Relaxed crystal structures

YSc2N3 (Immm), relaxed in r2SCAN:
{"group": "Immm", "cell": {"a": 3.271, "b": 9.843, "c": 4.663}, "sites": [["Y", "2a", 0, 0, 0], ["Sc", "4g", 0, 0.3315, 0], ["N", "2c", 0.5, 0.5, 0], ["N", "4h", 0, 0.3238, 0.5]]}
